Relaxed crystal structures

YSbSe3 (Pnma), relaxed in r2SCAN+rVV10:
{"group": "Pnma", "cell": {"a": 10.5, "b": 4.045, "c": 13.435}, "sites": [["Y", "4c", 0.1622, 0.25, 0.0292], ["Sb", "4c", 0.0455, 0.25, 0.6501], ["Se", "4c", 0.1552, 0.25, 0.4679], ["Se", "4c", 0.3057, 0.25, 0.2132], ["Se", "4c", 0.479, 0.25, 0.6226]]}
